Relaxed crystal structures

Ba24FeMo7O48 (P1), relaxed in r2SCAN:
{"group": "P1", "cell": {"a": 12.315, "b": 12.202, "c": 12.266, "alpha": 58.69, "beta": 118.98, "gamma": 121.27}, "sites": [["Ba", "1a", 0, 0, 0], ["Ba", "1a", -0.0626, 0.5027, 0.4421], ["Ba", "1a", 0.5616, 0.3991, 0.3668], ["Ba", "1a", 0.28, 0.6488, 0.6044], ["Ba", "1a", 0.8362, 0.1496, 0.6603], ["Ba", "1a", 0.0773, 0.8978, 0.3804], ["Ba", "1a", 0.3995, 0.5236, 0.4855], ["Ba", "1a", 0.4581, 0.0196, 0.0433], ["Ba", "1a", 0.1172, 0.8732, 0.8817], ["Ba", "1a", 0.8306, 0.121, 0.1173], ["Ba", "1a", 0.335, 0.6315, 0.1102], ["Ba", "1a", 0.5603, 0.3726, 0.8264], ["Ba", "1a", 0.4999, -0.0021, 0.5002], ["Ba", "1a", 0.4409, 0.5002, -0.0575], ["Ba", "1a", 0.0632, 0.3971, 0.8729], ["Ba", "1a", 0.7802, 0.6495, 0.1076], ["Ba", "1a", 0.3377, 0.1488, 0.1605], ["Ba", "1a", 0.5661, 0.8948, 0.879], ["Ba", "1a", -0.1015, 0.5239, -0.0161], ["Ba", "1a", -0.04, 0.0269, 0.546], ["Ba", "1a", 0.6221, 0.8729, 0.3771], ["Ba", "1a", 0.3331, 0.1259, 0.6115], ["Ba", "1a", 0.8208, 0.6238, 0.5981], ["Ba", "1a", 0.0603, 0.3747, 0.3248], ["Fe", "1a", 0.6853, 0.7497, 0.2397], ["Mo", "1a", 0.1989, 0.7614, 0.2433], ["Mo", "1a", 0.1987, 0.2618, 0.7433], ["Mo", "1a", 0.6975, 0.2609, 0.7424], ["Mo", "1a", 0.1965, 0.7607, 0.7418], ["Mo", "1a", 0.6991, 0.7618, 0.7426], ["Mo", "1a", 0.6985, 0.2598, 0.2427], ["Mo", "1a", 0.197, 0.2617, 0.2414], ["O", "1a", 0.8472, 0.4326, 0.2212], ["O", "1a", 0.0793, 0.6438, 0.849], ["O", "1a", 0.1755, 0.5894, 0.3926], ["O", "1a", 0.801, 0.3784, 0.6198], ["O", "1a", 0.281, 0.86, 0.3633], ["O", "1a", 0.5972, 0.1299, 0.655], ["O", "1a", 0.7798, 0.6307, 0.3398], ["O", "1a", 0.0771, 0.3589, 0.6551], ["O", "1a", 0.0322, 0.7608, 0.2205], ["O", "1a", 0.8273, 0.1687, 0.8621], ["O", "1a", 0.0777, 0.6633, 0.6153], ["O", "1a", 0.7167, 0.2576, 0.4085], ["O", "1a", 0.3157, 0.8786, 0.6344], ["O", "1a", 0.5498, 0.0865, 0.2643], ["O", "1a", 0.5956, 0.1436, 0.8656], ["O", "1a", 0.2215, 0.9336, 0.093], ["O", "1a", 0.7972, 0.3958, 0.8259], ["O", "1a", 0.117, 0.6641, 0.123], ["O", "1a", 0.3192, 0.1636, 0.8308], ["O", "1a", 0.5965, 0.8737, 0.1382], ["O", "1a", 0.5676, 0.3539, 0.623], ["O", "1a", 0.3675, 0.7641, 0.2684], ["O", "1a", 0.6803, 0.2617, 0.0765], ["O", "1a", 0.316, 0.8597, 0.8665], ["O", "1a", 0.3481, 0.4335, 0.7216], ["O", "1a", 0.5832, 0.6442, 0.35], ["O", "1a", 0.6777, 0.59, 0.8927], ["O", "1a", 0.3021, 0.3796, 0.1208], ["O", "1a", 0.7819, 0.8598, 0.8644], ["O", "1a", 0.0967, 0.1304, 0.1534], ["O", "1a", 0.2888, 0.6336, 0.8433], ["O", "1a", 0.5763, 0.3561, 0.1555], ["O", "1a", 0.5321, 0.7589, 0.7216], ["O", "1a", 0.3251, 0.1665, 0.3605], ["O", "1a", 0.5786, 0.6615, 0.1181], ["O", "1a", 0.2162, 0.26, 0.9088], ["O", "1a", 0.8152, 0.8763, 0.1459], ["O", "1a", 0.0487, 0.0889, 0.765], ["O", "1a", 0.0955, 0.1439, 0.3655], ["O", "1a", 0.7207, 0.9335, 0.592], ["O", "1a", 0.2983, 0.3933, 0.3295], ["O", "1a", 0.6157, 0.6641, 0.6214], ["O", "1a", 0.8201, 0.1623, 0.3286], ["O", "1a", 0.1053, 0.8889, 0.6384], ["O", "1a", 0.0668, 0.3526, 0.1233], ["O", "1a", 0.8659, 0.7655, 0.7632], ["O", "1a", 0.1796, 0.2621, 0.5773], ["O", "1a", 0.8172, 0.8639, 0.343]]}

Ba24MnMo7O48 (P1), relaxed in r2SCAN:
{"group": "P1", "cell": {"a": 12.297, "b": 12.206, "c": 12.261, "alpha": 58.69, "beta": 118.9, "gamma": 121.12}, "sites": [["Ba", "1a", 0, 0, 0], ["Ba", "1a", -0.0612, 0.502, 0.4418], ["Ba", "1a", 0.5617, 0.3994, 0.3642], ["Ba", "1a", 0.2813, 0.6487, 0.6042], ["Ba", "1a", 0.8362, 0.1494, 0.6595], ["Ba", "1a", 0.0694, 0.894, 0.3775], ["Ba", "1a", 0.399, 0.5213, 0.4862], ["Ba", "1a", 0.458, 0.018, 0.0428], ["Ba", "1a", 0.1163, 0.8719, 0.8813], ["Ba", "1a", 0.8333, 0.1206, 0.1194], ["Ba", "1a", 0.3289, 0.6258, 0.1066], ["Ba", "1a", 0.5604, 0.372, 0.8271], ["Ba", "1a", 0.4992, -0.0009, 0.4998], ["Ba", "1a", 0.4417, 0.5004, -0.056], ["Ba", "1a", 0.0627, 0.3965, 0.8717], ["Ba", "1a", 0.7794, 0.6514, 0.107], ["Ba", "1a", 0.3377, 0.1477, 0.1593], ["Ba", "1a", 0.5672, 0.8932, 0.8797], ["Ba", "1a", -0.1018, 0.5227, -0.0151], ["Ba", "1a", -0.0409, 0.0252, 0.5448], ["Ba", "1a", 0.6215, 0.8733, 0.3794], ["Ba", "1a", 0.3332, 0.1255, 0.6108], ["Ba", "1a", 0.8241, 0.6254, 0.6018], ["Ba", "1a", 0.0609, 0.3736, 0.3253], ["Mn", "1a", 0.6821, 0.7464, 0.2449], ["Mo", "1a", 0.2002, 0.7603, 0.2428], ["Mo", "1a", 0.1987, 0.2607, 0.7435], ["Mo", "1a", 0.6977, 0.261, 0.7421], ["Mo", "1a", 0.197, 0.7604, 0.7413], ["Mo", "1a", 0.6986, 0.7611, 0.7431], ["Mo", "1a", 0.6989, 0.2603, 0.2425], ["Mo", "1a", 0.1984, 0.2601, 0.2423], ["O", "1a", 0.8471, 0.4331, 0.221], ["O", "1a", 0.0787, 0.6432, 0.8484], ["O", "1a", 0.178, 0.5885, 0.3927], ["O", "1a", 0.7999, 0.3798, 0.6177], ["O", "1a", 0.2841, 0.8579, 0.3631], ["O", "1a", 0.5984, 0.1293, 0.656], ["O", "1a", 0.7843, 0.6378, 0.3365], ["O", "1a", 0.0769, 0.3583, 0.654], ["O", "1a", 0.0338, 0.7589, 0.2212], ["O", "1a", 0.829, 0.1701, 0.861], ["O", "1a", 0.0783, 0.6637, 0.6145], ["O", "1a", 0.7164, 0.2581, 0.4083], ["O", "1a", 0.317, 0.8778, 0.6356], ["O", "1a", 0.5506, 0.0869, 0.264], ["O", "1a", 0.5962, 0.1432, 0.866], ["O", "1a", 0.2219, 0.9323, 0.0925], ["O", "1a", 0.7972, 0.3951, 0.8263], ["O", "1a", 0.1172, 0.6624, 0.1229], ["O", "1a", 0.3203, 0.1628, 0.8326], ["O", "1a", 0.6059, 0.877, 0.1381], ["O", "1a", 0.567, 0.353, 0.6234], ["O", "1a", 0.3689, 0.7633, 0.2641], ["O", "1a", 0.6814, 0.2621, 0.0769], ["O", "1a", 0.3163, 0.8574, 0.8679], ["O", "1a", 0.3478, 0.4322, 0.7223], ["O", "1a", 0.5811, 0.6418, 0.3515], ["O", "1a", 0.6782, 0.5899, 0.8933], ["O", "1a", 0.3017, 0.3778, 0.1201], ["O", "1a", 0.7823, 0.8595, 0.8646], ["O", "1a", 0.0991, 0.129, 0.1553], ["O", "1a", 0.2875, 0.6316, 0.843], ["O", "1a", 0.5759, 0.3554, 0.1558], ["O", "1a", 0.5323, 0.7589, 0.7231], ["O", "1a", 0.3291, 0.1677, 0.361], ["O", "1a", 0.5742, 0.6563, 0.12], ["O", "1a", 0.2141, 0.2582, 0.9084], ["O", "1a", 0.8225, 0.8799, 0.1493], ["O", "1a", 0.0489, 0.0884, 0.7645], ["O", "1a", 0.0966, 0.1426, 0.366], ["O", "1a", 0.7201, 0.9331, 0.5923], ["O", "1a", 0.2992, 0.3913, 0.3304], ["O", "1a", 0.6141, 0.664, 0.6217], ["O", "1a", 0.8213, 0.1634, 0.3295], ["O", "1a", 0.1061, 0.8884, 0.6392], ["O", "1a", 0.0688, 0.3525, 0.124], ["O", "1a", 0.8651, 0.7644, 0.7623], ["O", "1a", 0.1811, 0.2612, 0.578], ["O", "1a", 0.8175, 0.8631, 0.3519]]}

Ba24NiMo7O48 (P1), relaxed in r2SCAN:
{"group": "P1", "cell": {"a": 12.273, "b": 12.211, "c": 12.25, "alpha": 58.8, "beta": 118.77, "gamma": 121.03}, "sites": [["Ba", "1a", 0, 0, 0], ["Ba", "1a", -0.0605, 0.5038, 0.444], ["Ba", "1a", 0.5573, 0.3933, 0.3617], ["Ba", "1a", 0.2825, 0.6494, 0.6044], ["Ba", "1a", 0.8363, 0.1496, 0.6591], ["Ba", "1a", 0.0821, 0.9016, 0.3824], ["Ba", "1a", 0.4002, 0.5199, 0.488], ["Ba", "1a", 0.4584, 0.0183, 0.0427], ["Ba", "1a", 0.116, 0.8717, 0.8815], ["Ba", "1a", 0.8314, 0.1228, 0.1162], ["Ba", "1a", 0.3402, 0.6325, 0.109], ["Ba", "1a", 0.5612, 0.3722, 0.8285], ["Ba", "1a", 0.5007, -0.0025, 0.5], ["Ba", "1a", 0.4432, 0.503, -0.0563], ["Ba", "1a", 0.0611, 0.397, 0.8693], ["Ba", "1a", 0.7794, 0.6491, 0.1069], ["Ba", "1a", 0.3377, 0.1482, 0.1584], ["Ba", "1a", 0.5743, 0.898, 0.8825], ["Ba", "1a", -0.1008, 0.5228, -0.0152], ["Ba", "1a", -0.0384, 0.0281, 0.5449], ["Ba", "1a", 0.6244, 0.8721, 0.376], ["Ba", "1a", 0.3349, 0.1254, 0.6121], ["Ba", "1a", 0.8271, 0.6272, 0.6033], ["Ba", "1a", 0.0619, 0.3759, 0.3251], ["Ni", "1a", 0.6911, 0.7614, 0.2299], ["Mo", "1a", 0.1994, 0.7599, 0.2442], ["Mo", "1a", 0.1992, 0.2613, 0.7434], ["Mo", "1a", 0.6969, 0.2625, 0.74], ["Mo", "1a", 0.1973, 0.7607, 0.7411], ["Mo", "1a", 0.6998, 0.762, 0.7419], ["Mo", "1a", 0.6994, 0.2593, 0.2432], ["Mo", "1a", 0.1974, 0.2627, 0.24], ["O", "1a", 0.8473, 0.4324, 0.2225], ["O", "1a", 0.0762, 0.6442, 0.8449], ["O", "1a", 0.1763, 0.5884, 0.3938], ["O", "1a", 0.8039, 0.3795, 0.6208], ["O", "1a", 0.2836, 0.8594, 0.363], ["O", "1a", 0.5966, 0.1331, 0.6514], ["O", "1a", 0.7737, 0.6289, 0.3467], ["O", "1a", 0.0758, 0.3582, 0.6526], ["O", "1a", 0.0327, 0.7582, 0.2251], ["O", "1a", 0.8257, 0.1673, 0.8602], ["O", "1a", 0.0779, 0.664, 0.6124], ["O", "1a", 0.7151, 0.2571, 0.4082], ["O", "1a", 0.3149, 0.8779, 0.6324], ["O", "1a", 0.5515, 0.086, 0.2643], ["O", "1a", 0.5948, 0.1451, 0.8637], ["O", "1a", 0.2215, 0.9313, 0.0938], ["O", "1a", 0.7972, 0.395, 0.8264], ["O", "1a", 0.1163, 0.6638, 0.1233], ["O", "1a", 0.3198, 0.1635, 0.8316], ["O", "1a", 0.5943, 0.8768, 0.1335], ["O", "1a", 0.5676, 0.3551, 0.6224], ["O", "1a", 0.3684, 0.7591, 0.2703], ["O", "1a", 0.6829, 0.2627, 0.0771], ["O", "1a", 0.3149, 0.8582, 0.865], ["O", "1a", 0.3483, 0.4327, 0.7224], ["O", "1a", 0.5978, 0.6407, 0.3542], ["O", "1a", 0.6795, 0.5906, 0.893], ["O", "1a", 0.3049, 0.3783, 0.1216], ["O", "1a", 0.7846, 0.8597, 0.8643], ["O", "1a", 0.0968, 0.1317, 0.1525], ["O", "1a", 0.2854, 0.631, 0.8413], ["O", "1a", 0.5754, 0.3544, 0.1548], ["O", "1a", 0.5339, 0.7599, 0.7231], ["O", "1a", 0.3247, 0.1643, 0.3597], ["O", "1a", 0.5761, 0.662, 0.1109], ["O", "1a", 0.2135, 0.2594, 0.9073], ["O", "1a", 0.8144, 0.8796, 0.1381], ["O", "1a", 0.0494, 0.089, 0.7641], ["O", "1a", 0.0985, 0.1468, 0.3661], ["O", "1a", 0.7213, 0.933, 0.5913], ["O", "1a", 0.3012, 0.3943, 0.3284], ["O", "1a", 0.6152, 0.6643, 0.6209], ["O", "1a", 0.8222, 0.1638, 0.3293], ["O", "1a", 0.1045, 0.8884, 0.6366], ["O", "1a", 0.0687, 0.354, 0.1228], ["O", "1a", 0.8663, 0.7648, 0.7617], ["O", "1a", 0.1826, 0.2632, 0.5774], ["O", "1a", 0.8222, 0.8741, 0.3365]]}

Ba24CuMo7O48 (P1), relaxed in r2SCAN:
{"group": "P1", "cell": {"a": 12.317, "b": 12.204, "c": 12.265, "alpha": 58.68, "beta": 118.98, "gamma": 121.29}, "sites": [["Ba", "1a", 0, 0, 0], ["Ba", "1a", -0.0626, 0.5026, 0.4435], ["Ba", "1a", 0.5603, 0.4006, 0.3643], ["Ba", "1a", 0.2803, 0.6488, 0.6053], ["Ba", "1a", 0.8357, 0.1491, 0.6607], ["Ba", "1a", 0.0783, 0.8972, 0.3822], ["Ba", "1a", 0.3995, 0.5231, 0.486], ["Ba", "1a", 0.4577, 0.0185, 0.0434], ["Ba", "1a", 0.1168, 0.8724, 0.8825], ["Ba", "1a", 0.8302, 0.1223, 0.117], ["Ba", "1a", 0.3361, 0.6318, 0.1118], ["Ba", "1a", 0.5603, 0.3721, 0.8275], ["Ba", "1a", 0.4997, -0.0021, 0.5006], ["Ba", "1a", 0.4403, 0.4996, -0.0568], ["Ba", "1a", 0.0621, 0.3973, 0.8731], ["Ba", "1a", 0.7794, 0.6489, 0.1085], ["Ba", "1a", 0.3373, 0.1481, 0.161], ["Ba", "1a", 0.5657, 0.8938, 0.88], ["Ba", "1a", -0.1021, 0.5236, -0.0154], ["Ba", "1a", -0.0408, 0.0257, 0.5467], ["Ba", "1a", 0.6211, 0.8717, 0.3775], ["Ba", "1a", 0.3334, 0.1251, 0.6123], ["Ba", "1a", 0.8184, 0.6227, 0.5976], ["Ba", "1a", 0.0597, 0.3742, 0.3258], ["Cu", "1a", 0.6892, 0.7526, 0.2404], ["Mo", "1a", 0.1981, 0.7609, 0.244], ["Mo", "1a", 0.1985, 0.2613, 0.7437], ["Mo", "1a", 0.6973, 0.2602, 0.7431], ["Mo", "1a", 0.1965, 0.7602, 0.7429], ["Mo", "1a", 0.6987, 0.7613, 0.7434], ["Mo", "1a", 0.6981, 0.2593, 0.2435], ["Mo", "1a", 0.196, 0.2608, 0.242], ["O", "1a", 0.8468, 0.4324, 0.2222], ["O", "1a", 0.0798, 0.6437, 0.8505], ["O", "1a", 0.1747, 0.5889, 0.3936], ["O", "1a", 0.8017, 0.3776, 0.6214], ["O", "1a", 0.2805, 0.8597, 0.364], ["O", "1a", 0.597, 0.129, 0.6562], ["O", "1a", 0.7844, 0.6304, 0.3444], ["O", "1a", 0.0767, 0.3585, 0.6546], ["O", "1a", 0.0319, 0.761, 0.221], ["O", "1a", 0.8271, 0.1676, 0.863], ["O", "1a", 0.0781, 0.6621, 0.6174], ["O", "1a", 0.7158, 0.2572, 0.409], ["O", "1a", 0.3154, 0.8782, 0.6349], ["O", "1a", 0.5494, 0.0862, 0.2645], ["O", "1a", 0.5952, 0.1431, 0.8663], ["O", "1a", 0.2216, 0.9332, 0.0937], ["O", "1a", 0.7974, 0.3943, 0.8278], ["O", "1a", 0.116, 0.6635, 0.124], ["O", "1a", 0.3193, 0.1632, 0.8326], ["O", "1a", 0.5934, 0.8744, 0.1362], ["O", "1a", 0.5681, 0.3536, 0.6241], ["O", "1a", 0.3665, 0.7629, 0.2697], ["O", "1a", 0.6806, 0.2616, 0.0774], ["O", "1a", 0.3159, 0.8602, 0.8669], ["O", "1a", 0.348, 0.4331, 0.7222], ["O", "1a", 0.5837, 0.6409, 0.3551], ["O", "1a", 0.6774, 0.5895, 0.8937], ["O", "1a", 0.3009, 0.3781, 0.1213], ["O", "1a", 0.782, 0.8594, 0.8653], ["O", "1a", 0.0952, 0.1291, 0.154], ["O", "1a", 0.2896, 0.6339, 0.8448], ["O", "1a", 0.5756, 0.3555, 0.1556], ["O", "1a", 0.532, 0.7586, 0.7229], ["O", "1a", 0.3235, 0.1651, 0.3611], ["O", "1a", 0.5744, 0.6552, 0.1207], ["O", "1a", 0.2152, 0.2599, 0.9088], ["O", "1a", 0.8138, 0.8775, 0.143], ["O", "1a", 0.0485, 0.0885, 0.7653], ["O", "1a", 0.0938, 0.1427, 0.3658], ["O", "1a", 0.7201, 0.9328, 0.5926], ["O", "1a", 0.2975, 0.3917, 0.3307], ["O", "1a", 0.6147, 0.663, 0.6227], ["O", "1a", 0.8199, 0.1622, 0.3298], ["O", "1a", 0.1053, 0.8885, 0.6392], ["O", "1a", 0.0664, 0.3521, 0.1241], ["O", "1a", 0.8654, 0.7652, 0.7637], ["O", "1a", 0.1805, 0.2616, 0.5785], ["O", "1a", 0.8194, 0.8663, 0.3446]]}

Ba24VMo7O48 (P1), relaxed in r2SCAN:
{"group": "P1", "cell": {"a": 12.317, "b": 12.214, "c": 12.259, "alpha": 58.75, "beta": 118.82, "gamma": 121.15}, "sites": [["Ba", "1a", 0, 0, 0], ["Ba", "1a", -0.0609, 0.5023, 0.4397], ["Ba", "1a", 0.5655, 0.3915, 0.3738], ["Ba", "1a", 0.2818, 0.6494, 0.6028], ["Ba", "1a", 0.8379, 0.15, 0.6576], ["Ba", "1a", 0.071, 0.8967, 0.3742], ["Ba", "1a", 0.4005, 0.5246, 0.483], ["Ba", "1a", 0.4585, 0.0194, 0.0405], ["Ba", "1a", 0.1177, 0.8747, 0.8795], ["Ba", "1a", 0.8372, 0.1184, 0.1236], ["Ba", "1a", 0.3163, 0.6231, 0.1], ["Ba", "1a", 0.5613, 0.3736, 0.8236], ["Ba", "1a", 0.5015, -0.0017, 0.4982], ["Ba", "1a", 0.4425, 0.5005, -0.0598], ["Ba", "1a", 0.0649, 0.3961, 0.871], ["Ba", "1a", 0.7845, 0.6508, 0.1056], ["Ba", "1a", 0.3395, 0.1499, 0.1573], ["Ba", "1a", 0.5606, 0.8956, 0.8702], ["Ba", "1a", -0.1003, 0.5236, -0.0182], ["Ba", "1a", -0.04, 0.0249, 0.5417], ["Ba", "1a", 0.623, 0.8749, 0.3759], ["Ba", "1a", 0.3361, 0.1277, 0.6116], ["Ba", "1a", 0.8163, 0.6231, 0.5925], ["Ba", "1a", 0.0618, 0.3746, 0.3236], ["V", "1a", 0.6772, 0.7449, 0.2326], ["Mo", "1a", 0.2016, 0.762, 0.2414], ["Mo", "1a", 0.1996, 0.2621, 0.7413], ["Mo", "1a", 0.7004, 0.2611, 0.7421], ["Mo", "1a", 0.1983, 0.7616, 0.7402], ["Mo", "1a", 0.7013, 0.7622, 0.7409], ["Mo", "1a", 0.7, 0.2614, 0.2398], ["Mo", "1a", 0.2019, 0.2624, 0.2415], ["O", "1a", 0.849, 0.4339, 0.2187], ["O", "1a", 0.085, 0.6443, 0.852], ["O", "1a", 0.1786, 0.5901, 0.3906], ["O", "1a", 0.8029, 0.3788, 0.6177], ["O", "1a", 0.2847, 0.8589, 0.3619], ["O", "1a", 0.5989, 0.1338, 0.6494], ["O", "1a", 0.7787, 0.6289, 0.3371], ["O", "1a", 0.0788, 0.3601, 0.6541], ["O", "1a", 0.0346, 0.7603, 0.2195], ["O", "1a", 0.8272, 0.1679, 0.8601], ["O", "1a", 0.0809, 0.6674, 0.6142], ["O", "1a", 0.7184, 0.2584, 0.4067], ["O", "1a", 0.3236, 0.8787, 0.6401], ["O", "1a", 0.5516, 0.0885, 0.2618], ["O", "1a", 0.5929, 0.1444, 0.8591], ["O", "1a", 0.2223, 0.934, 0.0912], ["O", "1a", 0.7989, 0.3951, 0.8246], ["O", "1a", 0.1173, 0.6639, 0.1204], ["O", "1a", 0.3208, 0.1649, 0.8289], ["O", "1a", 0.6104, 0.8833, 0.1405], ["O", "1a", 0.5713, 0.3578, 0.6205], ["O", "1a", 0.3681, 0.7645, 0.2617], ["O", "1a", 0.6819, 0.2631, 0.0744], ["O", "1a", 0.3194, 0.8579, 0.8703], ["O", "1a", 0.349, 0.434, 0.7194], ["O", "1a", 0.5847, 0.6469, 0.348], ["O", "1a", 0.6798, 0.5906, 0.8909], ["O", "1a", 0.3076, 0.3809, 0.1211], ["O", "1a", 0.7842, 0.8594, 0.8628], ["O", "1a", 0.1008, 0.1352, 0.1497], ["O", "1a", 0.2902, 0.6326, 0.8427], ["O", "1a", 0.579, 0.3582, 0.1545], ["O", "1a", 0.534, 0.7595, 0.7194], ["O", "1a", 0.3277, 0.166, 0.3595], ["O", "1a", 0.5812, 0.6702, 0.1082], ["O", "1a", 0.2173, 0.2606, 0.9071], ["O", "1a", 0.8318, 0.8802, 0.1624], ["O", "1a", 0.0503, 0.0901, 0.7636], ["O", "1a", 0.0976, 0.1461, 0.3623], ["O", "1a", 0.7227, 0.9341, 0.5905], ["O", "1a", 0.3024, 0.3924, 0.3306], ["O", "1a", 0.617, 0.6649, 0.6191], ["O", "1a", 0.8222, 0.1646, 0.3269], ["O", "1a", 0.1134, 0.8928, 0.6413], ["O", "1a", 0.0748, 0.3589, 0.1221], ["O", "1a", 0.8669, 0.7651, 0.7598], ["O", "1a", 0.1806, 0.2624, 0.5757], ["O", "1a", 0.8297, 0.8697, 0.3587]]}

Ba24TiMo7O48 (P1), relaxed in r2SCAN:
{"group": "P1", "cell": {"a": 12.318, "b": 12.281, "c": 12.309, "alpha": 58.5, "beta": 119.09, "gamma": 121.21}, "sites": [["Ba", "1a", 0, 0, 0], ["Ba", "1a", 0.0589, 0.5013, 0.5584], ["Ba", "1a", 0.718, 0.3536, 0.3956], ["Ba", "1a", 0.4379, 0.6075, 0.6288], ["Ba", "1a", 0.9326, 0.1075, 0.6222], ["Ba", "1a", 0.1635, 0.852, 0.3441], ["Ba", "1a", 0.5976, 0.4751, 0.5167], ["Ba", "1a", 0.5463, -0.021, -0.0357], ["Ba", "1a", 0.1683, 0.8757, 0.8899], ["Ba", "1a", 0.8849, 0.1263, 0.1237], ["Ba", "1a", 0.4396, 0.6267, 0.1784], ["Ba", "1a", 0.6795, 0.3797, 0.8935], ["Ba", "1a", 0.5009, 0.0056, 0.4978], ["Ba", "1a", 0.5577, 0.503, 0.0556], ["Ba", "1a", 0.2163, 0.3528, 0.8962], ["Ba", "1a", 0.9381, 0.6061, 0.1314], ["Ba", "1a", 0.4341, 0.1077, 0.1236], ["Ba", "1a", 0.6622, 0.856, 0.8347], ["Ba", "1a", 0.0996, 0.4815, 0.014], ["Ba", "1a", 0.0537, -0.0048, 0.4596], ["Ba", "1a", 0.6653, 0.8818, 0.387], ["Ba", "1a", 0.3867, 0.1289, 0.623], ["Ba", "1a", 0.9402, 0.6402, 0.6622], ["Ba", "1a", 0.1771, 0.381, 0.3948], ["Ti", "1a", 0.8022, 0.7225, 0.2483], ["Mo", "1a", 0.3007, 0.7423, 0.2579], ["Mo", "1a", 0.3031, 0.2417, 0.76], ["Mo", "1a", 0.8017, 0.2416, 0.7591], ["Mo", "1a", 0.3016, 0.7419, 0.759], ["Mo", "1a", 0.8029, 0.7436, 0.7542], ["Mo", "1a", 0.8017, 0.2443, 0.2561], ["Mo", "1a", 0.2999, 0.2421, 0.2574], ["O", "1a", 0.9188, 0.3604, 0.1485], ["O", "1a", 0.1499, 0.5717, 0.7785], ["O", "1a", 0.1986, 0.6239, 0.3808], ["O", "1a", 0.8223, 0.4148, 0.6092], ["O", "1a", 0.4019, 0.8716, 0.3464], ["O", "1a", 0.7138, 0.1455, 0.6367], ["O", "1a", 0.9228, 0.6336, 0.3392], ["O", "1a", 0.214, 0.3714, 0.6579], ["O", "1a", 0.1713, 0.8357, 0.1402], ["O", "1a", 0.9663, 0.2422, 0.7758], ["O", "1a", 0.2829, 0.7444, 0.5925], ["O", "1a", 0.9201, 0.3357, 0.3851], ["O", "1a", 0.4507, 0.9131, 0.7382], ["O", "1a", 0.6764, 0.127, 0.3566], ["O", "1a", 0.78, 0.0688, 0.9083], ["O", "1a", 0.403, 0.8599, 0.1351], ["O", "1a", 0.8883, 0.3363, 0.8806], ["O", "1a", 0.1986, 0.6139, 0.1678], ["O", "1a", 0.3899, 0.1097, 0.8587], ["O", "1a", 0.6811, 0.8437, 0.1864], ["O", "1a", 0.6359, 0.2397, 0.7409], ["O", "1a", 0.428, 0.6468, 0.3762], ["O", "1a", 0.6817, 0.1501, 0.1261], ["O", "1a", 0.3221, 0.7385, 0.9258], ["O", "1a", 0.424, 0.3597, 0.6552], ["O", "1a", 0.6508, 0.5666, 0.2786], ["O", "1a", 0.694, 0.6232, 0.8696], ["O", "1a", 0.3206, 0.4135, 0.1076], ["O", "1a", 0.9041, 0.8701, 0.8448], ["O", "1a", 0.2075, 0.1447, 0.1363], ["O", "1a", 0.4215, 0.6442, 0.8424], ["O", "1a", 0.7134, 0.3748, 0.1552], ["O", "1a", 0.6746, 0.839, 0.6362], ["O", "1a", 0.4641, 0.2444, 0.2729], ["O", "1a", 0.7827, 0.7466, 0.08], ["O", "1a", 0.4197, 0.3331, 0.8884], ["O", "1a", 0.9532, 0.9083, 0.2505], ["O", "1a", 0.1806, 0.1232, 0.8626], ["O", "1a", 0.2829, 0.0714, 0.4082], ["O", "1a", 0.9063, 0.8633, 0.6318], ["O", "1a", 0.3858, 0.3388, 0.3794], ["O", "1a", 0.7044, 0.6193, 0.6581], ["O", "1a", 0.8887, 0.1145, 0.3581], ["O", "1a", 0.1811, 0.8402, 0.6725], ["O", "1a", 0.1355, 0.2411, 0.242], ["O", "1a", 0.9296, 0.6476, 0.8697], ["O", "1a", 0.1841, 0.1503, 0.6287], ["O", "1a", 0.8299, 0.7811, 0.3931]]}
